Relaxed structures from a DFT study of these cases:
- a Ga vacancy with added H near the interface of amorphous Al2O3 on amorphous InGa3Zn2O8
- a Ga vacancy near the interface of amorphous Al2O3 on amorphous InGa3Zn2O8

They can include metastable forms and reference structures, such as a clean host or a free molecule. Learned potentials proposed many of the starting structures, and made any amorphous part.

A periodic cell (Al52Ga29HIn10O158Zn20, charge -2), relaxed in r2SCAN:
270
Lattice="11 0 0 0 11 0 0 0 25.3497" pbc="T T T"
Ga 8.357 3.917 0.245
O 7.859 9.356 0.227
O 0.267 9.893 0.286
In 2.502 3.895 0.438
Zn 7.561 0.317 0.717
Zn 3.585 0.671 0.682
O 5.624 7.19 0.783
Ga 9.57 9.069 0.942
Ga 5.529 5.233 0.972
Ga 3.4 7.336 1.022
O 5.764 3.179 1.217
O 3.67 5.468 1.151
O 8.918 5.474 1.181
In 10.957 6.176 1.247
O 1.485 7.716 1.195
O 8.962 2.83 1.623
O 2.967 2.284 1.684
Zn 10.91 2.855 1.72
O 3.26 10.104 1.736
O 0.324 0.968 1.774
Zn 1.411 9.7 1.917
O 8.962 10.538 2.135
O 6.257 0.335 2.167
O 0.764 4.466 2.333
O 9.853 7.777 2.342
Ga 6.016 2.074 2.628
O 5.982 5.497 2.816
Zn 8.282 6.384 2.818
O 3.892 7.82 2.788
O 7.242 7.987 3.147
Ga 10.253 0.354 3.187
Zn 8.677 3.638 3.32
Ga 5.59 7.285 3.32
Ga 2.802 2.011 3.472
Ga 3.806 9.854 3.468
In 7.265 10.011 3.486
O 0.348 9.806 3.61
O 7.267 2.401 3.943
O 4.634 2.506 3.885
Zn 4.781 4.544 3.942
O 0.975 6.729 3.884
Ga 10.694 8.04 3.987
O 2.796 0.337 4.127
Ga 1.27 4.824 4.088
O 9.976 1.866 4.267
O 8.699 5.21 4.343
Zn 2.815 7.143 4.417
O 5.391 9.793 4.383
O 1.728 2.958 4.572
O 3.107 5.2 4.68
O 8.678 10.672 4.911
O 2.951 8.945 5.072
O 5.092 7.247 5.15
Zn 1.56 10.333 5.16
Ga 8.286 1.502 5.251
Ga 5.478 2.415 5.601
O 5.921 4.226 5.626
O 9.965 7.927 5.637
Zn 10.706 2.895 5.828
O 0.509 4.703 5.831
Ga 4.657 8.914 6.007
O 6.65 1.119 6.155
In 7.828 4.988 6.288
Zn 4.818 5.848 6.384
O 8.761 2.847 6.518
In 2.407 3.874 6.58
O 4.023 2.464 6.747
Zn 10.742 6.305 6.679
In 9.1 9.532 6.695
O 0.433 10.255 6.663
O 4.577 10.514 7.008
O 7.045 9.136 7.131
O 0.917 2.396 7.374
O 1.378 7.065 7.422
Ga 6.36 10.81 7.545
O 9.234 5.65 7.604
O 6.338 6.032 7.585
O 3.639 5.128 7.722
Zn 1.467 0.533 7.767
O 4.218 8.126 7.808
Ga 0.828 8.72 7.785
O 8.7 0.204 8.09
Ga 4.432 1.986 8.476
In 8.024 2.287 8.519
O 10.095 8.802 8.495
O 6.124 1.282 8.735
Zn 2.945 6.76 8.747
Ga 3.871 9.874 8.687
In 6.182 7.826 8.765
O 2 9.678 8.763
O 3.158 0.789 8.903
Ga 5.413 4.879 8.948
Ga 0.303 2.755 9.13
O 7.085 4.054 9.101
Zn 8.623 5.292 9.425
O 5.605 9.839 9.527
O 0.189 0.882 9.64
O 9.618 3.255 9.565
O 4.468 3.354 9.691
O 1.569 3.941 9.652
Ga 9.535 10.954 9.77
O 4.86 6.366 9.887
O 7.808 7.274 9.922
Ga 9.503 7.927 10.008
Zn 1.869 0.102 10.342
O 1.934 7.172 10.479
Zn 6.297 0.365 10.633
O 8.212 1.055 10.567
O 10.131 6.284 10.585
Ga 2.995 3.37 10.797
O 9.806 9.542 10.996
In 1 5.408 11.216
O 3.044 9.876 11.21
O 2.399 1.743 11.448
H 6.762 7.048 11.464
In 9.238 2.6 11.685
Zn 4.366 6.247 11.79
O 2.999 4.809 11.882
Ga 2.251 8.366 11.874
O 5.283 1.209 12.064
O 0.123 3.526 12.088
O 8.398 4.495 12.154
O 6.19 7.074 12.256
Zn 9.226 6.183 12.398
Zn 3.66 0.262 12.458
O 10.286 1.05 12.831
Ga 1.063 1.616 12.764
O 3.506 7.577 12.931
Ga 9.974 9.303 12.87
O 8.697 7.93 12.991
O 0.675 8.423 13.048
O 0.202 5.781 13.306
O 1.965 0.075 13.441
Ga 6.071 2.161 13.406
O 7.957 2.158 13.53
Ga 6.881 8.261 13.532
O 6.115 3.99 13.731
O 6.656 10.059 13.679
Al 7.968 4.076 13.818
Al 0.199 4.083 13.906
O 1.359 2.762 14.094
Al 0.628 7.141 14.354
O 9.74 10.117 14.49
Ga 9.461 1.021 14.625
O 9.583 3.833 14.601
O 7.689 5.648 14.729
Al 3.754 7.466 14.692
O 4.15 5.707 14.905
O 5.809 7.514 14.929
Al 5.86 5.396 14.959
O 5.506 1.448 15.05
O 3.347 9.276 15.079
Al 2.011 10.479 15.077
O 2.08 6.805 15.211
Al 6.494 10.899 15.196
O 10.297 7.343 15.479
O 3.245 3.414 15.69
Al 1.617 2.541 15.843
O 0.824 4.32 15.847
Al 2.655 5.119 15.765
O 8.046 0.471 15.869
Al 8.663 6.6 15.937
O 2.349 0.917 16.043
O 10.58 1.865 16.006
O 8.203 8.369 16.042
Al 9.93 9.062 15.985
O 0.713 9.677 16.026
Al 4.783 2.755 16.145
Al 9.904 3.571 16.402
O 5.876 4.166 16.379
O 5.755 9.83 16.372
Al 6.471 8.142 16.645
Al 4.104 9.398 16.668
O 9.129 5.176 16.943
O 8.156 2.926 16.986
O 7.005 6.412 17.133
O 4.272 7.711 17.071
Al 7.365 4.519 17.298
Al 8.042 1.257 17.457
O 2.666 5.355 17.553
O 4.442 1.949 17.654
Al 1.25 9.646 17.733
O 3.011 10.205 17.685
O 1.661 2.569 17.781
Al 2.81 1.039 17.897
Al 3.017 7.001 18.103
O 10.278 9.143 18.09
O 10.454 3.491 18.211
O 1.532 7.98 18.199
O 6.632 0.625 18.324
Al 1.317 4.365 18.302
O 6.87 8.573 18.389
O 9.433 0.825 18.484
Al 0.029 1.803 18.472
O 0.997 0.21 18.575
O 0.248 5.752 18.631
Al 9.566 5.074 18.907
Al 7.372 6.909 18.878
Al 10.878 7.468 18.911
O 7.607 4.8 19.061
O 9.118 6.909 19.054
Al 5.251 1.586 19.204
Al 6.473 10.077 19.319
Al 9.535 10.256 19.335
O 3.511 0.973 19.671
O 4.849 9.383 19.725
O 3.565 6.815 19.765
O 6.056 2.958 20.126
O 1.997 4.24 20.05
O 6.085 6.487 20.058
O 0.561 1.901 20.222
O 8.032 10.021 20.215
Al 1.068 0.165 20.461
Al 6.294 4.747 20.478
O 5.834 0.513 20.635
O 0.28 7.569 20.648
O 2.211 9.771 20.611
O 9.86 4.741 20.654
Al 5.007 7.839 20.651
Al 3.883 10.521 20.678
Al 3.028 5.505 20.794
O 10.515 10.345 20.771
Al 1.378 3.042 21.222
O 4.463 4.646 21.402
Al 6.652 1.882 21.475
Al 0.098 5.894 21.463
Al 1.823 8.169 21.524
O 6.327 8.53 21.715
O 1.852 6.242 21.887
O 3.67 8.161 21.905
Al 7.678 9.551 21.893
O 8.338 2.349 21.997
O 7.289 4.896 22.028
Al 8.994 4.237 22.149
O 1.089 0.415 22.271
O 2.763 2.47 22.253
O 0.432 3.926 22.388
O 4.003 10.942 22.494
Al 10.711 10.184 22.584
Al 4.207 3.424 22.66
O 9.873 6.069 22.738
O 9.182 9.059 22.718
O 7.19 0.067 22.884
O 5.705 2.491 22.852
Al 2.56 0.841 23.044
O 0.903 8.835 23.041
Al 8.501 1.325 23.465
Al 6.654 5.759 23.451
O 5.08 6.382 23.515
Al 4.287 7.904 23.504
Al 5.458 10.795 23.542
Al 9.315 7.481 23.552
O 10.02 0.473 23.883
O 9.31 3.831 23.968
Al 0.081 3.96 24.075
O 7.657 7.096 24.067
O 5.431 9.145 24.197
O 4.086 3.494 24.429
O 2.139 0.565 24.701
O 2.948 8.013 24.653
Al 5.75 2.608 24.774
O 6.681 4.569 24.841
Al 1.118 8.391 24.786
O 5.154 0.878 24.901
O 7.58 1.909 24.873
O 0.963 5.163 24.998
O 10.331 7.698 24.995
O 0.533 2.595 25.107
Al 6.641 8.181 25.085
Al 0.428 0.75 25.245

A periodic cell (Al52Ga29HIn10O158Zn20, charge -2), relaxed in r2SCAN:
270
Lattice="11 0 0 0 11 0 0 0 25.3497" pbc="T T T"
Ga 8.359 3.903 0.233
O 7.859 9.356 0.231
O 0.278 9.888 0.275
In 2.502 3.885 0.443
Zn 7.566 0.32 0.717
Zn 3.595 0.658 0.684
O 5.604 7.179 0.754
Ga 9.578 9.066 0.938
Ga 5.527 5.223 0.985
Ga 3.415 7.33 1.028
O 5.765 3.175 1.214
O 3.669 5.457 1.155
O 8.932 5.46 1.168
O 1.493 7.71 1.2
In 10.973 6.166 1.263
O 8.979 2.814 1.603
O 2.985 2.272 1.684
Zn 10.924 2.844 1.71
O 3.291 10.067 1.713
O 0.341 0.96 1.76
Zn 1.432 9.7 1.902
O 8.978 10.534 2.131
O 6.269 0.331 2.174
O 0.786 4.444 2.333
O 9.864 7.774 2.34
Ga 6.029 2.074 2.63
O 5.99 5.493 2.821
Zn 8.291 6.379 2.797
O 3.906 7.794 2.805
O 7.248 7.976 3.12
Ga 10.276 0.346 3.179
Zn 8.707 3.633 3.297
Ga 5.604 7.274 3.359
Ga 3.834 9.813 3.45
Ga 2.83 2.001 3.474
In 7.287 9.999 3.484
O 0.379 9.804 3.6
O 7.298 2.403 3.923
O 4.656 2.502 3.896
O 0.981 6.699 3.878
Zn 4.803 4.549 3.975
Ga 10.726 8.036 3.973
O 2.851 0.313 4.098
Ga 1.292 4.785 4.094
O 10.007 1.858 4.259
O 8.725 5.207 4.314
Zn 2.815 7.111 4.444
O 5.417 9.731 4.376
O 1.747 2.922 4.582
O 3.115 5.176 4.695
O 8.704 10.666 4.907
O 2.97 8.921 5.068
Zn 1.605 10.344 5.139
Ga 8.309 1.5 5.225
O 5.12 7.197 5.181
Ga 5.482 2.405 5.619
O 5.945 4.209 5.637
O 10.014 7.944 5.629
Zn 10.755 2.851 5.847
O 0.538 4.674 5.838
Ga 4.661 8.87 6.008
O 6.672 1.105 6.134
In 7.867 4.977 6.254
O 8.787 2.833 6.502
Zn 4.872 5.826 6.467
In 2.428 3.89 6.627
Zn 10.817 6.318 6.649
In 9.163 9.541 6.698
O 0.533 10.269 6.67
O 4.037 2.452 6.774
O 4.599 10.486 6.993
O 7.112 9.129 7.152
O 0.96 2.375 7.408
O 1.463 7.057 7.379
O 9.291 5.657 7.535
Ga 6.378 10.79 7.512
O 6.432 5.987 7.613
Ga 0.932 8.713 7.749
Zn 1.557 0.525 7.796
O 3.67 5.12 7.775
O 4.284 8.093 7.802
O 8.783 0.188 8.097
Ga 4.472 1.992 8.503
In 8.057 2.227 8.482
O 10.199 8.81 8.463
O 6.159 1.253 8.715
Ga 3.934 9.84 8.682
Zn 3.057 6.73 8.816
In 6.275 7.804 8.772
O 2.08 9.634 8.799
O 3.219 0.77 8.953
Ga 5.562 4.896 9.087
Ga 0.373 2.67 9.197
O 7.206 4.019 9.174
Zn 8.911 5.091 9.331
O 9.661 3.153 9.534
O 5.635 9.804 9.537
O 0.246 0.809 9.678
O 4.544 3.352 9.731
O 1.626 3.89 9.68
Ga 9.584 10.895 9.794
Ga 9.692 7.867 9.948
O 5.048 6.423 9.953
O 7.922 7.396 9.993
O 10.21 6.181 10.414
Zn 1.91 10.992 10.392
O 1.998 7.109 10.467
Zn 6.297 0.32 10.636
O 8.221 0.968 10.578
Ga 3.044 3.299 10.812
O 9.914 9.471 11.001
In 1.016 5.384 11.2
O 3.085 9.793 11.312
O 2.355 1.701 11.47
H 5.668 7.027 11.476
In 9.084 2.582 11.685
Zn 8.043 6.403 11.73
Ga 2.417 8.199 11.898
O 5.206 1.185 11.997
O 0.024 3.418 11.971
O 2.979 4.647 11.988
O 8.367 4.578 12.107
O 6.129 6.918 12.349
Zn 3.611 0.242 12.504
Ga 1.002 1.657 12.783
O 10.199 1.104 12.924
Zn 4.446 5.508 12.889
Ga 9.972 9.124 12.868
O 8.543 7.918 12.976
O 0.724 8.346 13.015
O 3.536 7.406 13.088
Ga 5.936 2.263 13.271
O 0.498 5.66 13.279
O 5.89 4.092 13.446
O 1.889 0.129 13.475
O 7.797 2.32 13.454
Ga 6.771 8.321 13.498
O 6.541 10.108 13.633
Al 0.009 4.051 13.663
Al 7.805 4.187 13.737
O 1.196 2.852 14.139
Al 0.725 7.056 14.263
O 9.775 10.007 14.491
O 9.517 3.97 14.595
Ga 9.551 0.903 14.685
O 7.556 5.68 14.744
Al 3.712 7.545 14.867
O 5.452 1.522 14.971
O 4.225 5.761 15.027
O 5.834 7.659 15.025
Al 6.441 -0.001 15.125
O 3.364 9.376 15.069
Al 1.99 10.523 15.097
O 2.076 6.795 15.306
O 10.374 7.291 15.355
Al 5.909 5.795 15.541
O 3.195 3.448 15.656
Al 8.8 6.532 15.735
O 8.031 0.482 15.804
Al 2.631 5.134 15.84
Al 1.544 2.571 15.875
O 10.557 1.871 16.013
Al 10.024 8.982 15.992
O 2.32 0.962 16.051
Al 4.744 2.784 16.105
O 8.318 8.255 16.096
O 0.739 9.677 16.064
O 0.81 4.295 16.201
Al 9.901 3.596 16.394
O 5.883 4.141 16.393
O 5.788 9.913 16.37
Al 6.617 8.288 16.647
Al 4.125 9.479 16.671
O 9.036 5.207 16.922
O 8.161 2.897 16.979
O 4.113 7.757 16.964
O 6.725 6.412 17.123
Al 7.369 4.438 17.328
Al 8.044 1.23 17.432
O 4.432 1.968 17.624
O 2.709 5.372 17.607
O 3.01 10.246 17.694
O 1.631 2.54 17.84
Al 1.261 9.661 17.777
Al 2.794 1.075 17.91
Al 2.973 7.036 18.117
O 10.261 9.123 18.089
O 10.367 3.484 18.247
Al 1.237 4.389 18.17
O 1.499 7.998 18.248
O 6.63 0.629 18.309
O 6.881 8.598 18.39
O 9.423 0.803 18.469
Al 0.001 1.819 18.521
O 0.964 0.205 18.613
O 0.186 5.776 18.578
Al 9.536 5.087 18.935
Al 7.308 6.887 18.86
Al 10.83 7.47 18.937
O 7.566 4.823 19.054
O 9.053 6.909 19.065
Al 5.248 1.598 19.18
Al 9.534 10.246 19.336
Al 6.47 10.104 19.353
O 3.522 0.989 19.664
O 4.84 9.392 19.706
O 3.553 6.856 19.767
O 1.933 4.281 20.016
O 6.052 2.964 20.111
O 6.054 6.498 20.07
O 8.035 10.028 20.223
O 0.524 1.898 20.267
Al 1.042 0.163 20.486
Al 6.24 4.755 20.494
O 5.843 0.517 20.616
O 2.197 9.776 20.603
O 9.84 4.744 20.669
O 0.256 7.539 20.666
Al 4.987 7.858 20.664
Al 3.866 10.525 20.669
Al 3.002 5.511 20.752
O 10.501 10.328 20.785
Al 1.373 3.075 21.195
O 4.437 4.637 21.364
Al 6.645 1.889 21.465
Al 0.111 5.859 21.502
Al 1.814 8.163 21.526
O 6.315 8.562 21.702
O 1.872 6.258 21.89
O 3.662 8.199 21.911
Al 7.681 9.556 21.9
O 8.326 2.356 21.988
O 7.262 4.9 22.028
O 2.748 2.474 22.232
Al 8.96 4.243 22.151
O 1.084 0.394 22.291
O 0.468 3.982 22.383
O 4.004 10.96 22.479
Al 4.19 3.43 22.648
Al 10.702 10.17 22.601
O 9.174 9.052 22.732
O 5.693 2.501 22.837
O 9.862 6.054 22.761
O 7.188 0.074 22.88
Al 2.558 0.85 23.04
O 0.895 8.82 23.043
Al 8.5 1.336 23.46
Al 6.639 5.762 23.457
O 5.063 6.376 23.467
Al 4.278 7.902 23.504
Al 5.455 10.793 23.533
Al 9.309 7.473 23.564
O 10.011 0.471 23.885
O 9.313 3.804 23.951
Al 0.084 3.968 24.067
O 7.643 7.1 24.067
O 5.427 9.144 24.191
O 4.077 3.492 24.417
O 2.152 0.569 24.7
O 2.945 8 24.655
Al 5.742 2.61 24.765
O 6.678 4.569 24.839
Al 1.121 8.376 24.789
O 5.157 0.877 24.891
O 7.573 1.916 24.867
O 0.962 5.163 25.004
O 10.329 7.693 25.002
O 0.543 2.594 25.088
Al 6.636 8.188 25.09
Al 0.436 0.747 25.234

A periodic cell (Al52Ga29HIn10O158Zn20, charge -2), relaxed in r2SCAN:
270
Lattice="11 0 0 0 11 0 0 0 25.3497" pbc="T T T"
Ga 8.37 3.898 0.23
O 7.862 9.356 0.233
O 0.284 9.893 0.276
In 2.517 3.895 0.423
Zn 7.549 0.314 0.703
Zn 3.607 0.677 0.681
O 5.645 7.187 0.8
Ga 9.582 9.074 0.93
Ga 5.545 5.232 0.973
Ga 3.407 7.33 1.031
O 5.776 3.183 1.215
O 3.683 5.464 1.157
O 8.926 5.459 1.179
In 10.961 6.173 1.246
O 1.492 7.713 1.204
O 8.985 2.821 1.615
O 2.987 2.293 1.683
Zn 10.934 2.864 1.696
O 3.287 10.107 1.736
O 0.348 0.976 1.75
Zn 1.436 9.707 1.897
O 8.974 10.539 2.131
O 6.268 0.343 2.175
O 0.769 4.47 2.341
O 9.858 7.779 2.333
Ga 6.028 2.085 2.629
O 5.992 5.493 2.824
Zn 8.292 6.39 2.805
O 3.901 7.819 2.797
Ga 10.275 0.365 3.152
O 7.251 7.984 3.163
Zn 8.695 3.654 3.294
Ga 5.6 7.28 3.323
Ga 2.817 2.02 3.469
Ga 3.828 9.857 3.468
In 7.276 10.009 3.479
O 0.368 9.818 3.589
O 7.28 2.424 3.941
O 4.647 2.518 3.891
Zn 4.781 4.557 3.947
O 0.982 6.729 3.899
Ga 10.714 8.054 3.963
O 2.829 0.346 4.124
Ga 1.282 4.821 4.093
O 9.998 1.855 4.253
O 8.717 5.216 4.33
Zn 2.821 7.144 4.427
O 5.406 9.795 4.399
O 1.74 2.955 4.576
O 3.113 5.2 4.699
O 8.664 10.681 4.917
O 2.956 8.951 5.074
Zn 1.573 10.356 5.135
Ga 8.306 1.516 5.228
O 5.099 7.245 5.16
Ga 5.484 2.436 5.606
O 5.927 4.245 5.635
O 9.984 7.952 5.611
Zn 10.75 2.869 5.81
O 0.526 4.696 5.839
Ga 4.646 8.906 6.013
O 6.671 1.154 6.169
In 7.841 4.987 6.265
Zn 4.834 5.859 6.413
O 8.791 2.855 6.497
In 2.422 3.89 6.607
Zn 10.77 6.331 6.617
O 0.466 10.275 6.646
In 9.127 9.549 6.68
O 4.041 2.473 6.767
O 4.582 10.501 7.025
O 7.075 9.148 7.157
O 0.949 2.381 7.367
O 1.41 7.075 7.38
O 9.244 5.714 7.544
Ga 6.363 10.816 7.507
O 6.363 6.042 7.608
Ga 0.873 8.735 7.74
Zn 1.52 0.528 7.767
O 3.659 5.143 7.755
O 4.24 8.114 7.826
O 8.755 0.203 8.088
O 10.137 8.798 8.443
Ga 4.459 1.989 8.493
In 8.03 2.238 8.47
O 6.137 1.242 8.745
Zn 2.941 6.766 8.741
Ga 3.894 9.863 8.722
In 6.224 7.832 8.761
O 2.025 9.682 8.755
O 3.187 0.795 8.935
Ga 5.473 4.888 8.982
Ga 0.338 2.725 9.13
O 7.145 4.038 9.054
Zn 8.834 5.118 9.323
O 9.631 3.202 9.513
O 0.215 0.872 9.643
O 1.576 3.95 9.62
O 5.591 9.796 9.595
O 4.504 3.361 9.704
Ga 9.569 10.935 9.777
Ga 9.587 7.912 9.944
O 4.949 6.364 9.961
O 7.826 7.417 10.031
Zn 1.878 0.111 10.366
O 10.091 6.229 10.483
O 1.936 7.184 10.461
O 8.223 1.01 10.57
Zn 6.303 0.335 10.655
Ga 2.989 3.373 10.77
O 9.902 9.511 10.97
In 0.949 5.445 11.203
O 3.039 9.883 11.235
O 2.394 1.764 11.472
H 6.242 7.513 11.455
In 9.189 2.576 11.665
Zn 4.303 6.185 11.823
Zn 8.225 6.369 11.839
O 2.965 4.793 11.86
Ga 2.247 8.364 11.878
O 0.069 3.514 11.976
O 5.3 1.223 12.072
O 8.335 4.491 12.102
O 6.226 7.074 12.318
Zn 3.677 0.276 12.475
O 10.299 1.094 12.842
Ga 1.081 1.636 12.815
Ga 9.971 9.221 12.85
O 3.513 7.578 12.929
O 8.623 7.946 12.959
O 0.691 8.41 13.053
O 0.481 5.735 13.306
Ga 6.086 2.181 13.418
O 1.983 0.111 13.469
O 7.977 2.199 13.541
O 6.115 4.009 13.725
Al 0.116 4.09 13.692
Ga 6.906 8.333 13.66
O 6.609 10.117 13.703
Al 7.989 4.131 13.8
O 1.29 2.865 14.121
Al 0.662 7.109 14.349
O 9.731 10.098 14.445
Ga 9.467 1.007 14.617
O 9.616 3.941 14.585
O 7.647 5.675 14.715
Al 3.759 7.48 14.698
O 4.148 5.714 14.893
Al 5.846 5.373 14.982
O 5.778 7.549 14.957
O 5.508 1.479 15.063
O 3.344 9.287 15.087
Al 2.005 10.488 15.1
Al 6.481 10.936 15.235
O 2.096 6.835 15.278
O 10.29 7.337 15.43
O 3.225 3.422 15.694
Al 2.672 5.138 15.8
O 8.06 0.463 15.873
Al 1.578 2.558 15.876
Al 8.662 6.594 15.907
Al 9.923 9.054 15.946
O 2.332 0.938 16.044
O 10.563 1.882 15.958
O 8.178 8.364 15.994
O 0.691 9.691 16.029
Al 4.762 2.763 16.162
O 0.848 4.29 16.178
Al 9.938 3.596 16.402
O 5.861 4.169 16.395
O 5.751 9.853 16.399
Al 6.442 8.14 16.674
Al 4.1 9.417 16.678
O 9.12 5.185 16.934
O 8.152 2.932 16.95
O 7 6.415 17.139
O 4.311 7.742 17.108
Al 7.37 4.518 17.299
Al 8.061 1.271 17.456
O 2.742 5.378 17.579
O 4.43 1.943 17.661
Al 1.221 9.641 17.744
O 2.985 10.212 17.678
O 1.647 2.521 17.836
Al 2.795 1.039 17.915
Al 3.04 7.025 18.121
O 10.275 9.125 18.097
O 10.398 3.462 18.245
Al 1.291 4.381 18.158
O 1.538 7.981 18.208
O 6.643 0.638 18.321
O 6.898 8.583 18.393
O 9.437 0.821 18.494
Al 0.025 1.81 18.541
O 0.974 0.189 18.613
O 0.236 5.747 18.605
Al 9.569 5.059 18.921
Al 7.382 6.91 18.882
Al 10.881 7.452 18.921
O 7.606 4.791 19.063
O 9.119 6.897 19.08
Al 5.252 1.582 19.205
Al 6.489 10.089 19.32
Al 9.546 10.248 19.34
O 3.519 0.957 19.681
O 4.868 9.385 19.729
O 3.575 6.844 19.787
O 1.988 4.257 20.013
O 6.052 2.959 20.124
O 6.093 6.492 20.058
O 8.042 10.02 20.224
O 0.557 1.884 20.276
Al 1.07 0.146 20.485
Al 6.29 4.75 20.47
O 5.854 0.514 20.635
O 2.218 9.757 20.619
O 9.866 4.729 20.669
O 0.296 7.538 20.656
Al 5.018 7.841 20.662
Al 3.885 10.505 20.686
Al 3.029 5.499 20.765
O 10.516 10.328 20.788
Al 1.406 3.066 21.194
O 4.468 4.65 21.391
Al 6.658 1.889 21.467
Al 0.131 5.858 21.482
Al 1.84 8.148 21.525
O 6.339 8.523 21.733
O 1.888 6.242 21.896
O 3.687 8.181 21.919
Al 7.689 9.547 21.898
O 8.34 2.35 21.993
O 7.285 4.899 22.027
Al 8.981 4.236 22.145
O 2.776 2.464 22.238
O 1.103 0.38 22.297
O 0.494 3.967 22.381
O 4.02 10.945 22.498
Al 4.214 3.425 22.647
Al 10.72 10.162 22.594
O 9.189 9.05 22.732
O 5.714 2.493 22.849
O 9.893 6.055 22.754
O 7.205 0.06 22.896
Al 2.575 0.842 23.041
O 0.908 8.808 23.045
Al 8.511 1.324 23.459
Al 6.658 5.76 23.451
O 5.086 6.383 23.537
Al 4.296 7.906 23.513
Al 5.473 10.79 23.543
Al 9.328 7.469 23.553
O 10.028 0.472 23.887
O 9.329 3.817 23.953
Al 0.099 3.978 24.057
O 7.669 7.09 24.073
O 5.438 9.145 24.211
O 4.096 3.493 24.419
O 2.164 0.577 24.704
O 2.958 8.01 24.666
Al 5.763 2.614 24.764
O 6.693 4.563 24.836
Al 1.129 8.379 24.787
O 5.182 0.877 24.906
O 7.594 1.919 24.87
O 0.975 5.172 25.003
O 10.337 7.695 25.002
O 0.556 2.607 25.087
Al 6.651 8.175 25.086
Al 0.445 0.756 25.223
